Relaxed structures from a DFT study of a vacancy of Ti in free-standing monolayer TiS3

They can include metastable forms and reference structures, such as a clean host or a free molecule. Learned potentials proposed many of the starting structures, and made any amorphous part.

A slab (S144Ti47, charge -1, net moment 1 μB), relaxed in rev-vdW-DF2:
191
Lattice="20.3789 0 0 0 19.9702 0 0 0 22" pbc="T T F"
S 20.37 16.432 8.007
S 6.778 1.47 8.065
S 10.192 1.462 8.071
S 13.604 1.466 8.071
S 17.017 1.464 8.117
S 3.373 3.487 8.101
S 6.784 3.527 8.095
S 10.177 3.519 8.078
S 13.572 3.523 8.078
S 16.962 3.524 8.082
S 20.364 3.53 8.074
S 3.394 6.438 8.109
S 10.189 6.449 8.085
S 0.004 6.453 8.102
S 6.789 6.454 8.085
S 13.589 6.451 8.083
S 16.988 6.452 8.088
S 0.001 8.511 8.081
S 3.402 8.496 8.076
S 6.791 8.511 8.096
S 10.186 8.507 8.085
S 13.582 8.509 8.084
S 16.977 8.512 8.081
S 0.007 11.441 8.06
S 3.411 11.429 8.087
S 6.797 11.443 8.082
S 10.19 11.438 8.082
S 13.583 11.439 8.075
S 16.978 11.43 8.073
S 0.008 13.499 8.098
S 3.401 13.487 8.076
S 6.794 13.5 8.088
S 10.191 13.496 8.077
S 13.589 13.497 8.074
S 16.989 13.49 8.07
S 3.401 16.432 8.1
S 6.796 16.437 8.075
S 10.186 16.431 8.074
S 13.574 16.434 8.066
S 16.954 16.428 8.06
S 0.01 18.488 8.125
S 3.376 18.49 8.097
S 6.785 18.494 8.085
S 10.185 18.489 8.067
S 13.589 18.492 8.065
S 16.994 18.49 8.067
S 3.335 1.434 8.165
S 0 1.475 8.169
Ti 5.083 2.495 9.59
Ti 8.488 2.487 9.58
Ti 11.892 2.488 9.574
Ti 15.292 2.492 9.584
Ti 18.676 2.51 9.621
Ti 1.699 7.49 9.595
Ti 5.092 7.479 9.596
Ti 8.49 7.477 9.589
Ti 11.889 7.478 9.585
Ti 15.286 7.481 9.585
Ti 18.679 7.491 9.589
Ti 1.705 12.456 9.58
Ti 5.097 12.469 9.59
Ti 8.494 12.469 9.584
Ti 11.891 12.47 9.579
Ti 15.287 12.467 9.574
Ti 18.68 12.458 9.574
Ti 1.661 17.394 9.609
Ti 5.093 17.463 9.584
Ti 8.493 17.463 9.577
Ti 11.891 17.465 9.568
Ti 15.289 17.466 9.568
Ti 18.667 17.452 9.564
Ti 1.629 2.552 9.685
S 1.707 5.011 10.498
S 5.091 4.99 10.492
S 8.489 4.983 10.481
S 11.885 4.985 10.476
S 15.28 4.991 10.48
S 18.666 5.019 10.484
S 1.704 9.975 10.479
S 5.097 9.977 10.485
S 8.492 9.974 10.481
S 11.888 9.975 10.477
S 15.283 9.976 10.476
S 18.681 9.979 10.477
S 1.723 14.932 10.466
S 18.667 14.936 10.45
S 5.102 14.964 10.48
S 8.495 14.963 10.473
S 11.888 14.964 10.466
S 15.281 14.961 10.461
S 1.731 19.964 10.518
S 5.141 19.963 10.47
S 8.495 19.96 10.466
S 11.867 19.96 10.455
S 15.244 19.961 10.463
S 18.626 19.953 10.502
S 10.191 2.488 11.35
S 20.352 17.297 11.304
S 16.978 17.448 11.347
S 10.195 17.458 11.348
S 13.586 17.457 11.343
S 3.428 2.503 11.381
S 6.799 2.487 11.36
S 13.581 2.491 11.352
S 16.967 2.504 11.374
S 20.349 2.604 11.397
S -0.001 7.501 11.366
S 3.396 7.489 11.374
S 6.795 7.479 11.367
S 10.19 7.48 11.361
S 13.584 7.482 11.36
S 16.978 7.491 11.365
S 0.004 12.46 11.352
S 3.399 12.472 11.365
S 6.799 12.468 11.362
S 10.194 12.469 11.357
S 13.589 12.47 11.352
S 16.982 12.466 11.352
S 3.415 17.457 11.373
S 6.802 17.456 11.358
Ti 0.002 14.944 12.23
Ti 10.198 14.968 12.245
Ti 13.595 14.97 12.24
Ti 16.988 14.966 12.237
Ti 6.82 19.94 12.246
Ti 10.207 19.949 12.235
Ti 13.598 19.952 12.221
Ti 17.033 19.952 12.211
Ti 3.386 4.983 12.286
Ti 6.788 4.979 12.259
Ti 10.19 4.977 12.252
Ti 13.588 4.98 12.253
Ti 16.984 4.992 12.263
Ti 20.376 5.007 12.268
Ti 0.001 9.982 12.256
Ti 3.395 9.98 12.262
Ti 6.794 9.975 12.259
Ti 10.192 9.975 12.254
Ti 13.589 9.977 12.252
Ti 16.983 9.98 12.253
Ti 3.398 14.977 12.262
Ti 6.8 14.965 12.251
Ti 3.498 19.941 12.269
S 1.062 19.577 12.544
S 8.55 1.012 13.734
S 11.907 1.012 13.734
S 18.687 3.956 13.744
S 1.699 11.042 13.726
S 5.097 13.933 13.747
S 11.888 13.941 13.745
S 15.275 13.945 13.746
S 8.509 15.998 13.746
S 11.904 15.999 13.744
S 15.304 16.003 13.735
S 18.708 16.01 13.707
S 1.698 16.09 13.672
S 1.929 1.02 13.754
S 5.227 0.994 13.789
S 15.248 1.006 13.766
S 1.683 3.945 13.776
S 5.089 3.949 13.768
S 8.486 3.951 13.761
S 11.884 3.951 13.757
S 15.284 3.955 13.759
S 1.707 6.03 13.762
S 5.11 6.007 13.775
S 8.499 6.009 13.754
S 11.884 6.008 13.752
S 15.269 6.013 13.76
S 18.661 6.015 13.785
S 5.096 8.944 13.756
S 8.494 8.947 13.76
S 11.89 8.947 13.755
S 1.696 8.98 13.79
S 15.285 8.952 13.756
S 18.679 8.953 13.754
S 5.099 11.002 13.768
S 8.496 11.005 13.756
S 11.89 11.006 13.755
S 15.284 11.01 13.753
S 18.682 11.013 13.755
S 8.495 13.941 13.754
S 1.7 14.031 13.824
S 18.662 13.951 13.757
S 5.116 15.989 13.765
S 5.047 18.914 13.811
S 8.476 18.929 13.766
S 11.872 18.93 13.751
S 15.23 18.937 13.781
S 18.402 0.99 13.968
S 18.404 18.966 13.993

A slab (S240Ti79, charge -1, net moment 1 μB), relaxed in r2SCAN+rVV10:
319
Lattice="27.2093 0 0 0 25.0337 0 0 0 22" pbc="T T F"
S 27.199 21.502 8.012
S 6.784 1.488 8.069
S 10.198 1.479 8.069
S 13.605 1.479 8.062
S 17.012 1.48 8.062
S 20.424 1.483 8.072
S 23.838 1.481 8.117
S 3.383 3.489 8.106
S 6.798 3.524 8.093
S 10.198 3.515 8.072
S 13.599 3.515 8.066
S 17 3.516 8.068
S 20.398 3.518 8.077
S 23.792 3.519 8.089
S 27.195 3.525 8.082
S 0.004 6.485 8.107
S 3.398 6.477 8.106
S 6.796 6.487 8.086
S 10.199 6.483 8.081
S 13.603 6.484 8.075
S 17.007 6.484 8.075
S 20.412 6.485 8.08
S 23.814 6.488 8.088
S 0 8.522 8.078
S 3.407 8.514 8.079
S 6.801 8.523 8.092
S 10.2 8.519 8.081
S 13.602 8.52 8.077
S 17.004 8.52 8.077
S 20.404 8.521 8.08
S 23.802 8.526 8.083
S 0.003 11.489 8.085
S 3.403 11.484 8.092
S 6.802 11.489 8.084
S 10.202 11.487 8.082
S 13.603 11.487 8.078
S 17.005 11.487 8.076
S 20.408 11.487 8.077
S 23.811 11.486 8.082
S 0.002 13.525 8.084
S 3.403 13.52 8.08
S 6.802 13.526 8.086
S 10.202 13.523 8.08
S 13.603 13.523 8.077
S 17.005 13.523 8.075
S 20.408 13.523 8.076
S 23.81 13.522 8.078
S 0.005 16.494 8.055
S 3.417 16.487 8.077
S 6.808 16.495 8.08
S 10.205 16.492 8.078
S 13.604 16.491 8.073
S 17.004 16.492 8.07
S 20.402 16.491 8.068
S 23.802 16.483 8.068
S 0.007 18.531 8.092
S 3.407 18.524 8.076
S 6.802 18.531 8.084
S 10.203 18.528 8.075
S 13.604 18.528 8.071
S 17.006 18.528 8.067
S 20.409 18.528 8.066
S 23.814 18.52 8.064
S 3.407 21.505 8.098
S 6.807 21.503 8.078
S 10.205 21.499 8.071
S 13.603 21.499 8.064
S 16.999 21.5 8.063
S 20.394 21.503 8.063
S 23.779 21.498 8.062
S 0.013 23.536 8.138
S 3.375 23.541 8.115
S 6.792 23.539 8.084
S 10.196 23.535 8.068
S 13.6 23.535 8.061
S 17.004 23.536 8.059
S 20.409 23.539 8.063
S 23.815 23.538 8.067
S 0.004 1.491 8.185
S 3.337 1.456 8.175
Ti 5.089 2.506 9.594
Ti 8.497 2.496 9.578
Ti 11.904 2.495 9.568
Ti 15.308 2.494 9.566
Ti 18.712 2.495 9.57
Ti 22.116 2.497 9.586
Ti 25.503 2.512 9.629
Ti 1.7 7.515 9.595
Ti 5.098 7.504 9.595
Ti 8.499 7.501 9.587
Ti 11.903 7.5 9.579
Ti 15.306 7.5 9.577
Ti 18.708 7.501 9.58
Ti 22.109 7.505 9.586
Ti 25.506 7.514 9.591
Ti 1.702 12.508 9.587
Ti 5.101 12.508 9.589
Ti 8.502 12.506 9.585
Ti 11.904 12.506 9.581
Ti 15.306 12.506 9.578
Ti 18.708 12.506 9.578
Ti 22.109 12.507 9.58
Ti 25.51 12.508 9.585
Ti 1.707 17.499 9.574
Ti 5.103 17.512 9.586
Ti 8.505 17.512 9.581
Ti 11.906 17.512 9.576
Ti 15.307 17.512 9.572
Ti 18.708 17.512 9.57
Ti 22.109 17.509 9.568
Ti 25.507 17.501 9.57
Ti 1.66 22.442 9.619
Ti 5.099 22.519 9.588
Ti 8.503 22.519 9.577
Ti 11.906 22.519 9.567
Ti 15.307 22.52 9.563
Ti 18.708 22.521 9.563
Ti 22.109 22.524 9.568
Ti 25.492 22.511 9.57
Ti 1.634 2.571 9.693
S 25.491 19.977 10.449
S 1.711 5.034 10.5
S 5.1 5.009 10.494
S 8.503 5 10.479
S 11.903 4.999 10.469
S 15.303 5 10.466
S 18.703 5.002 10.47
S 22.103 5.009 10.481
S 25.492 5.039 10.487
S 1.703 10.014 10.483
S 5.102 10.009 10.485
S 8.503 10.005 10.481
S 11.903 10.004 10.475
S 15.304 10.005 10.473
S 18.705 10.006 10.474
S 22.105 10.01 10.477
S 25.508 10.017 10.482
S 1.705 15.005 10.473
S 5.106 15.011 10.479
S 8.505 15.008 10.477
S 11.905 15.008 10.473
S 15.305 15.008 10.47
S 18.706 15.008 10.468
S 22.106 15.007 10.469
S 25.51 15.005 10.471
S 1.725 19.977 10.465
S 5.11 20.012 10.48
S 8.508 20.012 10.472
S 11.906 20.012 10.465
S 15.305 20.012 10.461
S 18.704 20.012 10.459
S 22.102 20.007 10.458
S 5.157 25.026 10.474
S 8.521 25.023 10.466
S 11.908 25.022 10.457
S 15.297 25.023 10.454
S 18.681 25.024 10.455
S 22.067 25.024 10.469
S 25.455 25.013 10.513
S 1.717 -0.002 10.555
S 10.209 2.495 11.338
S 13.605 2.495 11.332
S 17.001 2.497 11.333
S 20.397 2.5 11.343
S 10.205 7.502 11.349
S 13.604 7.501 11.344
S 17.003 7.503 11.344
S 20.402 7.507 11.35
S 10.205 12.507 11.35
S 13.606 12.506 11.346
S 17.005 12.507 11.345
S 20.405 12.509 11.346
S 23.806 12.511 11.349
S 0.004 17.497 11.339
S 10.208 17.51 11.345
S 13.607 17.511 11.34
S 17.006 17.511 11.338
S 20.406 17.509 11.336
S 23.805 17.502 11.338
S 27.179 22.348 11.301
S 10.21 22.515 11.338
S 13.606 22.516 11.332
S 17.002 22.515 11.33
S 20.4 22.512 11.331
S 23.801 22.5 11.34
S 3.436 2.516 11.379
S 6.813 2.497 11.353
S 23.794 2.511 11.37
S 27.183 2.62 11.397
S -0.001 7.528 11.359
S 3.403 7.516 11.365
S 6.805 7.505 11.358
S 23.802 7.518 11.358
S 0.002 12.514 11.354
S 3.402 12.513 11.356
S 6.805 12.508 11.354
S 3.403 17.51 11.353
S 6.808 17.51 11.35
S 3.42 22.511 11.369
S 6.814 22.513 11.351
Ti 10.203 4.994 12.239
Ti 13.605 4.993 12.233
Ti 17.007 4.993 12.234
Ti 20.408 4.995 12.242
Ti 6.802 10.005 12.25
Ti 10.204 10.003 12.244
Ti 13.605 10.002 12.24
Ti 17.006 10.003 12.239
Ti 20.406 10.006 12.243
Ti 23.806 10.01 12.247
Ti 0 15.016 12.24
Ti 3.401 15.017 12.245
Ti 6.803 15.011 12.246
Ti 10.206 15.01 12.242
Ti 13.607 15.01 12.238
Ti 17.008 15.011 12.235
Ti 20.408 15.012 12.236
Ti 23.808 15.013 12.237
Ti 6.807 20.014 12.243
Ti 10.209 20.015 12.235
Ti 13.61 20.016 12.23
Ti 17.011 20.019 12.227
Ti 20.411 20.02 12.227
Ti 23.809 20.012 12.226
Ti 27.206 19.995 12.217
Ti 6.833 25.006 12.239
Ti 10.22 25.013 12.226
Ti 13.613 25.019 12.223
Ti 17.01 25.022 12.222
Ti 20.41 25.021 12.218
Ti 23.855 25.013 12.209
Ti 3.392 5.001 12.28
Ti 6.799 4.997 12.252
Ti 23.807 5.007 12.256
Ti 27.204 5.019 12.259
Ti -0.001 10.012 12.251
Ti 3.399 10.01 12.254
Ti 3.401 20.026 12.254
Ti 3.512 25.014 12.267
S 1.104 24.639 12.562
S 8.573 1.003 13.726
S 11.932 1.003 13.724
S 15.31 1.005 13.726
S 18.694 1.004 13.728
S 8.502 3.978 13.75
S 11.903 3.974 13.737
S 15.301 3.974 13.734
S 18.7 3.976 13.74
S 25.506 3.987 13.746
S 8.516 6.014 13.745
S 11.91 6.01 13.739
S 15.303 6.01 13.736
S 18.696 6.012 13.739
S 8.505 8.986 13.75
S 11.906 8.983 13.743
S 15.305 8.984 13.741
S 18.704 8.986 13.743
S 22.105 8.991 13.748
S 25.506 8.993 13.747
S 1.701 11.041 13.74
S 8.508 11.023 13.748
S 11.907 11.02 13.745
S 15.304 11.02 13.742
S 18.702 11.023 13.743
S 22.101 11.028 13.746
S 5.103 13.992 13.743
S 8.506 13.994 13.747
S 11.908 13.992 13.742
S 15.308 13.993 13.739
S 18.706 13.995 13.738
S 22.106 13.996 13.74
S 25.507 13.999 13.742
S 8.508 16.03 13.745
S 11.908 16.028 13.741
S 15.308 16.029 13.738
S 18.707 16.031 13.737
S 22.108 16.033 13.737
S 25.509 16.035 13.737
S 1.7 16.061 13.718
S 5.106 18.992 13.74
S 8.509 18.999 13.745
S 11.909 18.999 13.736
S 15.306 19 13.731
S 18.701 19.001 13.729
S 22.093 19.001 13.731
S 25.489 19.002 13.743
S 8.519 21.035 13.737
S 11.915 21.035 13.734
S 15.312 21.036 13.73
S 18.713 21.037 13.729
S 22.119 21.038 13.727
S 25.526 21.039 13.704
S 1.697 21.12 13.667
S 11.901 24.002 13.734
S 15.294 24.003 13.728
S 18.682 24.004 13.728
S 1.95 1.006 13.759
S 5.251 0.985 13.784
S 22.06 0.996 13.755
S 1.688 3.976 13.767
S 5.099 3.98 13.764
S 22.101 3.981 13.75
S 1.709 6.03 13.761
S 5.12 6.016 13.766
S 22.088 6.018 13.752
S 25.489 6.024 13.774
S 1.698 9.004 13.764
S 5.103 8.988 13.751
S 5.106 11.024 13.756
S 25.505 11.029 13.752
S 1.7 14.024 13.769
S 5.105 16.028 13.752
S 1.701 19.083 13.804
S 5.121 21.028 13.757
S 5.064 23.99 13.801
S 8.499 24.003 13.755
S 22.047 24.007 13.76
S 25.256 0.97 13.95
S 25.237 24.036 13.988

A slab (S144Ti47, charge -2, net moment 2 μB), relaxed in rev-vdW-DF2:
191
Lattice="20.3789 0 0 0 19.9702 0 0 0 22" pbc="T T F"
S 0 3.528 8.072
S 3.42 3.519 8.137
S 16.96 3.519 8.138
S 6.796 6.446 8.147
S 13.583 6.446 8.147
S 0 6.457 8.141
S 3.399 6.454 8.136
S 16.98 6.454 8.136
S 0 8.516 8.116
S 3.411 8.515 8.133
S 16.968 8.515 8.133
S 0 11.436 8.116
S 3.411 11.438 8.133
S 16.968 11.438 8.133
S 0 13.495 8.141
S 3.399 13.498 8.136
S 6.796 13.506 8.147
S 13.583 13.506 8.147
S 16.98 13.498 8.136
S -0.001 16.424 8.073
S 3.419 16.434 8.137
S 16.959 16.434 8.137
S 6.785 1.449 8.177
S 10.19 1.445 8.19
S 13.595 1.449 8.177
S 0 1.468 8.15
S 3.377 1.458 8.164
S 17.003 1.458 8.165
S 6.807 3.507 8.18
S 10.19 3.503 8.195
S 13.573 3.507 8.181
S 10.19 6.443 8.153
S 6.803 8.505 8.15
S 10.189 8.502 8.158
S 13.576 8.505 8.151
S 6.803 11.447 8.151
S 10.189 11.45 8.158
S 13.576 11.447 8.151
S 10.19 13.509 8.153
S 6.806 16.445 8.181
S 10.189 16.45 8.195
S 13.572 16.445 8.181
S 0 18.484 8.151
S 3.376 18.495 8.166
S 6.784 18.503 8.176
S 10.19 18.507 8.19
S 13.595 18.503 8.177
S 17.003 18.494 8.166
Ti 1.671 2.506 9.64
Ti 18.709 2.506 9.641
Ti 1.701 7.495 9.631
Ti 5.096 7.479 9.647
Ti 15.283 7.479 9.648
Ti 18.678 7.495 9.631
Ti 1.701 12.457 9.631
Ti 5.096 12.473 9.648
Ti 15.283 12.473 9.648
Ti 18.678 12.457 9.631
Ti 1.67 17.446 9.64
Ti 18.708 17.446 9.641
Ti 5.072 2.482 9.666
Ti 8.483 2.473 9.692
Ti 11.896 2.473 9.692
Ti 15.307 2.482 9.667
Ti 8.492 7.473 9.661
Ti 11.887 7.473 9.661
Ti 8.492 12.479 9.661
Ti 11.887 12.479 9.661
Ti 5.071 17.47 9.667
Ti 8.483 17.48 9.692
Ti 11.896 17.48 9.692
Ti 15.307 17.47 9.667
S 1.706 5.013 10.521
S 5.096 4.985 10.548
S 15.283 4.985 10.548
S 18.673 5.013 10.521
S 1.702 9.976 10.53
S 5.098 9.976 10.542
S 8.492 9.976 10.55
S 11.886 9.976 10.55
S 15.281 9.976 10.542
S 18.677 9.976 10.53
S 1.705 14.939 10.522
S 18.673 14.94 10.522
S 5.095 14.967 10.548
S 15.283 14.967 10.548
S 1.677 19.962 10.53
S 18.701 19.961 10.531
S 8.491 4.977 10.565
S 11.888 4.977 10.565
S 8.491 14.975 10.565
S 11.887 14.975 10.565
S 5.082 19.961 10.574
S 8.483 19.961 10.605
S 11.895 19.961 10.605
S 15.296 19.961 10.575
S 3.366 2.5 11.42
S 17.014 2.5 11.42
S 0 2.594 11.387
S 0 7.501 11.402
S 3.393 7.486 11.414
S 6.79 7.479 11.429
S 10.19 7.477 11.436
S 13.589 7.479 11.429
S 16.986 7.486 11.414
S 0 12.451 11.403
S 3.393 12.466 11.414
S 6.79 12.473 11.429
S 10.189 12.475 11.435
S 13.589 12.473 11.429
S 16.986 12.467 11.414
S 0 17.358 11.388
S 3.365 17.453 11.42
S 17.013 17.452 11.42
S 6.772 2.481 11.452
S 10.19 2.48 11.464
S 13.608 2.481 11.452
S 6.771 17.471 11.452
S 10.189 17.473 11.464
S 13.607 17.471 11.452
Ti 0 5.021 12.281
Ti 3.385 4.993 12.31
Ti 6.784 4.981 12.33
Ti 10.19 4.98 12.339
Ti 13.595 4.982 12.33
Ti 16.994 4.993 12.31
Ti 0 9.976 12.304
Ti 3.395 9.976 12.31
Ti 6.792 9.976 12.321
Ti 10.189 9.976 12.326
Ti 13.587 9.976 12.321
Ti 16.984 9.976 12.31
Ti 0 14.932 12.282
Ti 3.385 14.96 12.31
Ti 6.784 14.971 12.33
Ti 10.189 14.972 12.339
Ti 13.595 14.971 12.33
Ti 16.994 14.96 12.311
Ti 3.217 19.962 12.253
Ti 6.717 19.961 12.35
Ti 17.161 19.962 12.254
Ti 10.189 19.961 12.368
Ti 13.661 19.961 12.35
S 1.681 3.957 13.779
S 5.079 3.955 13.822
S 8.485 3.957 13.842
S 11.894 3.956 13.841
S 15.299 3.956 13.823
S 18.697 3.957 13.779
S 1.701 6.015 13.827
S 5.088 6.014 13.826
S 8.487 6.015 13.834
S 11.893 6.014 13.835
S 15.292 6.015 13.825
S 18.679 6.015 13.827
S 1.695 8.947 13.811
S 5.09 8.946 13.821
S 8.489 8.947 13.829
S 11.89 8.947 13.828
S 15.289 8.947 13.821
S 18.683 8.947 13.811
S 1.696 11.005 13.812
S 5.09 11.005 13.822
S 8.489 11.006 13.828
S 11.89 11.005 13.829
S 15.289 11.006 13.821
S 18.683 11.005 13.812
S 1.701 13.937 13.826
S 5.088 13.937 13.824
S 8.487 13.938 13.835
S 11.893 13.938 13.834
S 15.291 13.938 13.826
S 18.679 13.937 13.827
S 1.681 15.995 13.78
S 5.079 15.996 13.823
S 8.485 15.996 13.841
S 11.893 15.996 13.842
S 15.299 15.997 13.822
S 18.697 15.995 13.78
S 1.635 0.979 13.928
S 4.978 1.011 13.864
S 8.452 1.018 13.864
S 11.926 1.018 13.865
S 15.4 1.012 13.862
S 18.744 0.979 13.927
S 4.978 18.941 13.861
S 8.452 18.935 13.866
S 11.927 18.934 13.865
S 15.4 18.941 13.864
S 1.635 18.973 13.925
S 18.744 18.973 13.926
